Relaxed point defects in Al2SnZnP4 (I-4)

Each is one defect in a periodic cell, named by the atoms that it adds and removes. Nearby atoms may have rearranged, and its site needn't be the most stable one. Unless it was free, the lattice is the bulk crystal's, which may come from another functional.

One interstitial H atom (Al8HP16Sn4Zn4), relaxed in r2SCAN with the lattice free:
33
Lattice="5.5841 5.5754 -0.0106 5.6225 -5.6139 -0.0209 -16.7782 0.0473 -11.112" pbc="T T T"
P -6.709 -1.563 -9.897
P -9.853 -4.282 -9.652
P -12.524 -1.337 -9.659
P -9.892 1.353 -9.696
H -7.638 -0.709 -9.235
Zn -2.787 -0.043 -8.358
Al -5.606 2.781 -8.374
Al -5.536 -2.872 -8.274
Zn -8.748 0.327 -7.961
P -4.1 -1.5 -7.008
P -1.477 1.428 -7.02
P -7.033 1.505 -6.961
P -4.183 4.075 -6.978
Sn -5.573 -0.029 -5.557
Al -2.798 2.758 -5.563
Al -2.788 -2.816 -5.533
Sn -0.033 -0.048 -5.534
P -1.486 -1.5 -4.056
P -4.123 1.442 -4.096
P 1.475 1.408 -4.11
P -1.468 4.088 -4.125
Zn 0.02 -2.848 -2.792
Al 2.828 -0.069 -2.832
Al -2.813 -0.022 -2.764
Zn -0.004 2.755 -2.799
P 4.293 -4.322 -1.481
P 1.373 -1.375 -1.499
P 6.918 -1.371 -1.485
P 4.292 1.229 -1.501
Al 0.086 0 -0.088
Sn 2.723 2.646 -0.118
Sn 2.823 -2.849 -0.036
Al 5.585 -0.085 -0.015
